Relaxed structures: F-43m InP(111)A on P63mc CdS(0001)B

4 cells of InP(111)A on 4 of CdS(0001)B, with [1-10] along [11-20]; the film is strained by −0.3% and −0.3% in the plane and +0.3% along its normal. The learned potential PET-MAD placed the film on the substrate, for up to three pairs of terminations. DFT then relaxed up to 6 Å on each side of the interface, with the rest of the substrate held and the rest of the film rigid, and the same atoms of each slab alone.

The interface (28 Cd, 28 In, 28 P and 28 S atoms), relaxed in r2SCAN+rVV10:
112
Lattice="8.2985 0 0 4.1492 7.1867 0 0 0 60.48" pbc="T T F"
S 6.235 0.998 7.619
Cd 4.296 2.491 7.573
Cd 8.172 2.491 7.574
S 3.968 4.913 7.628
S 8.49 4.913 7.631
Cd 6.229 5.843 7.579
S 2.083 1.212 7.681
Cd 6.229 1.141 10.138
Cd 4.1 4.825 10.148
Cd 8.352 4.825 10.15
Cd 2.08 1.206 10.261
S 4.177 2.412 11.017
S 8.28 2.411 11.017
S 6.226 5.973 11.018
S 10.375 5.995 11.083
Cd 4.149 2.396 13.569
Cd 8.298 2.396 13.569
Cd 6.224 5.989 13.569
Cd 10.373 5.989 13.569
S 2.075 1.198 14.409
S 6.224 1.198 14.409
S 4.149 4.791 14.409
S 8.299 4.791 14.409
Cd 2.075 1.198 16.949
Cd 6.224 1.198 16.949
Cd 4.149 4.791 16.949
Cd 8.299 4.791 16.949
S 4.149 2.396 17.789
S 8.298 2.396 17.789
S 6.224 5.989 17.789
S 10.373 5.989 17.789
Cd 4.149 2.396 20.33
Cd 8.298 2.396 20.33
Cd 6.224 5.989 20.33
Cd 10.373 5.989 20.33
S 2.075 1.198 21.169
S 6.224 1.198 21.169
S 4.149 4.791 21.169
S 8.299 4.791 21.169
Cd 2.075 1.198 23.71
Cd 6.224 1.198 23.71
Cd 4.149 4.791 23.71
Cd 8.299 4.791 23.71
S 4.147 2.39 24.529
S 6.226 5.99 24.529
S 10.367 5.991 24.529
S 8.296 2.395 24.558
Cd 4.131 2.398 27.063
Cd 8.281 2.39 27.095
Cd 6.2 5.979 27.063
Cd 10.363 5.979 27.063
S 4.134 4.787 27.823
S 2.065 1.189 27.916
S 6.201 1.189 27.916
S 8.283 4.794 27.917
Cd 4.132 4.79 30.402
In 2.094 1.175 30.497
In 6.172 1.176 30.496
In 8.281 4.832 30.498
P 4.132 2.42 31.212
P 8.281 2.394 31.2
P 6.18 5.973 31.211
P 10.379 5.975 31.212
In 4.13 2.387 33.755
In 8.279 2.396 33.773
In 6.212 5.993 33.754
In 10.347 5.993 33.755
P 6.2 3.595 34.612
P 10.356 3.595 34.611
P 8.278 7.186 34.626
P 12.427 7.182 34.611
In 4.134 0.004 37.166
In 8.283 0.004 37.166
In 6.209 3.598 37.166
In 10.358 3.598 37.166
P 2.06 1.202 38.025
P 6.21 1.202 38.025
P 4.135 4.795 38.025
P 8.284 4.795 38.025
In 2.06 1.202 40.574
In 6.209 1.202 40.574
In 4.134 4.795 40.574
In 8.284 4.795 40.574
P 4.135 2.399 41.433
P 8.284 2.399 41.433
P 6.21 5.993 41.433
P 10.359 5.993 41.433
In 4.134 2.4 43.982
In 8.284 2.4 43.982
In 6.209 5.993 43.982
In 10.358 5.993 43.982
P 4.135 0.004 44.841
P 8.284 0.004 44.841
P 6.21 3.597 44.841
P 10.359 3.597 44.841
In 4.134 0.004 47.389
In 8.283 0.004 47.389
In 6.209 3.598 47.389
In 10.358 3.598 47.389
P 2.064 1.204 48.169
P 6.205 1.205 48.168
P 4.135 4.79 48.167
P 8.284 4.795 48.411
In 2.201 1.291 50.696
In 6.056 1.294 50.695
In 4.128 4.629 50.694
In 8.277 4.803 51.106
P 8.28 2.277 51.632
P 6.091 6.06 51.635
P 10.465 6.064 51.629
P 4.129 2.404 51.852
In 8.275 0.008 52.924

The strained slab of F-43m InP(111)A alone (28 In and 28 P atoms), relaxed in r2SCAN+rVV10:
56
Lattice="8.2985 0 0 4.1492 7.1867 0 0 0 35.84" pbc="T T F"
In 2.203 1.094 6.985
In 6.042 1.105 6.988
In 8.26 4.973 6.985
P 8.272 2.393 7.144
P 4.126 2.687 7.078
P 5.907 5.82 7.072
P 10.601 5.842 7.079
In 4.116 2.408 9.66
In 8.266 2.392 9.748
In 6.168 5.973 9.656
In 10.353 5.977 9.661
P 8.258 7.18 10.549
P 6.181 3.591 10.571
P 10.347 3.593 10.57
P 12.41 7.174 10.571
In 6.184 3.591 13.112
In 10.334 3.591 13.112
In 8.259 7.184 13.112
In 12.408 7.184 13.112
P 2.036 1.194 13.971
P 6.185 1.194 13.971
P 4.111 4.788 13.971
P 8.26 4.788 13.971
In 2.035 1.195 16.52
In 6.184 1.195 16.52
In 4.11 4.788 16.52
In 8.259 4.788 16.52
P 4.111 2.392 17.379
P 8.26 2.392 17.379
P 6.185 5.986 17.379
P 10.334 5.986 17.379
In 4.11 2.393 19.928
In 8.259 2.393 19.928
In 6.184 5.986 19.928
In 10.334 5.986 19.928
P 6.185 3.59 20.787
P 10.334 3.59 20.787
P 8.26 7.183 20.787
P 12.409 7.183 20.787
In 6.184 3.591 23.336
In 10.334 3.591 23.336
In 8.259 7.184 23.336
In 12.408 7.184 23.336
P 2.04 1.197 24.115
P 6.181 1.198 24.114
P 4.111 4.783 24.113
P 8.26 4.788 24.357
In 2.177 1.284 26.643
In 6.032 1.287 26.641
In 4.104 4.622 26.64
In 8.252 4.795 27.052
P 8.255 2.27 27.578
P 6.066 6.053 27.581
P 10.441 6.056 27.576
P 4.105 2.397 27.798
In 8.25 0.001 28.87

The interface (28 Cd, 28 In, 28 P and 28 S atoms), relaxed in r2SCAN+rVV10:
112
Lattice="8.2985 0 0 4.1492 7.1867 0 0 0 60.48" pbc="T T F"
S 6.231 3.59 6.86
Cd 4.374 4.672 8.349
Cd 8.091 4.669 8.343
Cd 6.233 1.442 8.357
S 10.378 5.995 8.946
Cd 2.078 1.209 9.379
S 4.162 2.407 9.512
S 8.299 2.41 9.517
S 6.234 5.991 9.51
Cd 10.372 5.987 11.618
Cd 4.175 2.408 12.027
Cd 8.274 2.408 12.03
Cd 6.224 5.958 12.024
S 2.075 1.198 12.754
S 6.224 1.198 12.754
S 4.149 4.791 12.754
S 8.299 4.791 12.754
Cd 2.075 1.198 15.295
Cd 6.224 1.198 15.295
Cd 4.149 4.791 15.295
Cd 8.299 4.791 15.295
S 4.149 2.396 16.135
S 8.298 2.396 16.135
S 6.224 5.989 16.135
S 10.373 5.989 16.135
Cd 4.149 2.396 18.675
Cd 8.298 2.396 18.675
Cd 6.224 5.989 18.675
Cd 10.373 5.989 18.675
S 2.075 1.198 19.515
S 6.224 1.198 19.515
S 4.149 4.791 19.515
S 8.299 4.791 19.515
Cd 2.075 1.198 22.056
Cd 6.224 1.198 22.056
Cd 4.149 4.791 22.056
Cd 8.299 4.791 22.056
S 4.149 2.396 22.895
S 8.298 2.396 22.895
S 6.224 5.989 22.895
S 10.373 5.989 22.895
Cd 4.146 2.384 25.423
Cd 8.297 2.384 25.423
Cd 6.222 5.978 25.423
Cd 10.371 5.978 25.439
S 6.223 1.201 26.25
S 4.16 4.774 26.249
S 8.287 4.774 26.248
S 2.074 1.187 26.284
Cd 6.227 1.108 28.786
Cd 2.077 1.181 28.806
Cd 4.09 4.813 28.786
Cd 8.369 4.813 28.785
S 4.161 2.385 29.642
S 8.288 2.386 29.639
S 6.227 5.957 29.639
P 10.378 5.973 29.613
In 8.315 2.371 32.149
In 6.228 5.987 32.149
In 10.378 5.973 32.071
In 4.141 2.372 32.15
P 2.078 3.586 32.978
P 6.228 3.576 32.953
P 4.143 7.164 32.979
P 8.31 7.165 32.979
In 2.082 3.576 35.524
In 6.23 3.579 35.515
In 4.159 7.174 35.524
In 8.302 7.174 35.524
P 2.08 1.183 36.379
P 6.23 1.183 36.379
P 4.155 4.777 36.379
P 8.304 4.777 36.379
In 2.079 1.184 38.928
In 6.229 1.184 38.928
In 4.154 4.777 38.928
In 8.303 4.777 38.928
P 4.155 2.381 39.787
P 8.304 2.381 39.787
P 6.23 5.974 39.787
P 10.379 5.974 39.787
In 4.154 2.382 42.336
In 8.303 2.382 42.336
In 6.229 5.975 42.336
In 10.378 5.975 42.336
P 2.08 3.579 43.195
P 6.23 3.579 43.195
P 4.155 7.172 43.195
P 8.304 7.172 43.195
In 2.079 3.579 45.744
In 6.229 3.579 45.744
In 4.154 7.173 45.744
In 8.303 7.173 45.744
P 2.08 1.183 46.603
P 6.23 1.183 46.603
P 4.155 4.777 46.603
P 8.304 4.777 46.603
In 4.146 4.786 49.143
In 2.055 1.202 49.157
In 6.233 1.2 49.158
In 8.295 4.769 49.158
P 4.145 2.367 50.018
P 8.294 2.39 49.99
P 6.24 5.995 50.017
P 10.351 5.993 50.019
In 4.135 2.817 52.531
In 5.839 5.769 52.53
In 10.746 5.762 52.531
In 8.286 2.394 52.55
P 8.289 0.053 53.631
P 6.259 3.558 53.63
P 10.314 3.56 53.638

The strained slab of F-43m InP(111)A alone (28 In and 28 P atoms), relaxed in r2SCAN+rVV10:
56
Lattice="8.2985 0 0 4.1492 7.1867 0 0 0 38.4" pbc="T T F"
P 6.216 1.174 7.485
In 8.072 2.245 9.087
In 4.361 2.257 9.089
In 10.375 6.212 9.088
P 2.064 3.568 9.683
In 6.239 5.98 10.043
P 4.19 0.005 10.314
P 6.219 3.551 10.297
P 12.424 7.175 10.298
In 2.074 3.575 12.483
In 6.222 3.579 12.818
In 4.152 7.164 12.819
In 8.292 7.165 12.829
P 2.072 1.178 13.6
P 6.222 1.178 13.6
P 4.147 4.772 13.6
P 8.296 4.772 13.6
In 2.072 1.179 16.148
In 6.221 1.179 16.148
In 4.146 4.772 16.148
In 8.296 4.772 16.148
P 4.147 2.376 17.008
P 8.296 2.376 17.008
P 6.222 5.969 17.008
P 10.371 5.969 17.008
In 4.146 2.377 19.556
In 8.296 2.377 19.556
In 6.221 5.97 19.556
In 10.37 5.97 19.556
P 2.072 3.574 20.415
P 6.222 3.574 20.415
P 4.147 7.167 20.415
P 8.296 7.167 20.415
In 2.072 3.574 22.964
In 6.221 3.574 22.964
In 4.146 7.168 22.964
In 8.296 7.168 22.964
P 2.072 1.178 23.823
P 6.222 1.178 23.823
P 4.147 4.772 23.823
P 8.296 4.772 23.823
In 2.047 1.197 26.378
In 6.225 1.195 26.378
In 4.138 4.781 26.363
In 8.287 4.764 26.379
P 4.137 2.362 27.238
P 8.286 2.385 27.211
P 6.232 5.99 27.238
P 10.343 5.988 27.24
In 8.278 2.389 29.771
In 4.127 2.812 29.752
In 5.831 5.764 29.75
In 10.739 5.757 29.751
P 8.281 0.048 30.852
P 6.251 3.553 30.85
P 10.306 3.555 30.859

The interface (28 Cd, 28 In, 28 P and 28 S atoms), relaxed in r2SCAN+rVV10:
112
Lattice="8.2985 0 0 4.1492 7.1867 0 0 0 60.48" pbc="T T F"
S 6.235 0.998 7.328
Cd 4.296 2.491 7.282
Cd 8.172 2.491 7.282
S 3.968 4.913 7.337
S 8.49 4.913 7.34
Cd 6.229 5.843 7.288
S 2.083 1.212 7.39
Cd 6.229 1.141 9.847
Cd 4.1 4.825 9.856
Cd 8.352 4.825 9.858
Cd 2.08 1.206 9.969
S 4.177 2.412 10.726
S 8.28 2.411 10.726
S 6.226 5.973 10.727
S 10.375 5.995 10.792
Cd 4.149 2.396 13.278
Cd 8.298 2.396 13.278
Cd 6.224 5.989 13.278
Cd 10.373 5.989 13.278
S 2.075 1.198 14.117
S 6.224 1.198 14.117
S 4.149 4.791 14.117
S 8.299 4.791 14.117
Cd 2.075 1.198 16.658
Cd 6.224 1.198 16.658
Cd 4.149 4.791 16.658
Cd 8.299 4.791 16.658
S 4.149 2.396 17.498
S 8.298 2.396 17.498
S 6.224 5.989 17.498
S 10.373 5.989 17.498
Cd 4.149 2.396 20.038
Cd 8.298 2.396 20.038
Cd 6.224 5.989 20.038
Cd 10.373 5.989 20.038
S 2.075 1.198 20.878
S 6.224 1.198 20.878
S 4.149 4.791 20.878
S 8.299 4.791 20.878
Cd 2.075 1.198 23.419
Cd 6.224 1.198 23.419
Cd 4.149 4.791 23.419
Cd 8.299 4.791 23.419
S 4.145 2.383 24.238
S 6.226 5.998 24.158
S 8.297 2.386 24.267
S 10.365 5.993 24.318
Cd 6.233 6.24 26.638
Cd 3.946 2.394 26.763
Cd 8.431 2.418 26.805
Cd 10.319 5.879 26.889
S 4.211 4.801 27.462
S 6.183 1.191 27.637
S 8.178 4.793 27.626
S 2.051 1.22 27.882
Cd 6.091 4.442 29.171
P 6.104 1.903 29.661
In 6.05 5.603 31.521
In 4.261 1.842 31.576
In 7.877 1.861 31.599
In 10.199 5.376 32.085
P 1.915 2.871 32.268
P 3.976 6.69 32.557
P 8.125 6.684 32.565
P 6.055 3.256 32.7
In 1.907 2.968 34.986
In 3.982 6.586 35.106
In 8.127 6.588 35.112
In 6.053 2.975 35.162
P 1.905 0.59 35.953
P 6.054 0.59 35.953
P 3.979 4.183 35.953
P 8.129 4.183 35.953
In 1.904 0.59 38.502
In 6.053 0.59 38.502
In 3.978 4.184 38.502
In 8.128 4.184 38.502
P 3.979 1.788 39.361
P 8.129 1.788 39.361
P 6.054 5.381 39.361
P 10.203 5.381 39.361
In 3.978 1.788 41.91
In 8.128 1.788 41.91
In 6.053 5.382 41.91
In 10.202 5.382 41.91
P 1.905 2.985 42.769
P 6.054 2.985 42.769
P 3.979 6.579 42.769
P 8.129 6.579 42.769
In 1.904 2.986 45.318
In 6.053 2.986 45.318
In 3.978 6.579 45.318
In 8.128 6.579 45.318
P 1.905 0.59 46.177
P 6.054 0.59 46.177
P 3.979 4.183 46.177
P 8.129 4.183 46.177
In 1.896 0.599 48.717
In 6.045 0.583 48.732
In 3.954 4.202 48.731
In 8.132 4.2 48.732
P 3.99 1.808 49.592
P 8.101 1.807 49.593
P 6.044 5.367 49.592
P 10.193 5.39 49.565
In 3.588 1.582 52.104
In 8.496 1.576 52.105
In 10.185 5.394 52.124
In 6.034 5.817 52.105
P 1.889 3.053 53.205
P 3.914 6.56 53.213
P 8.158 6.558 53.204
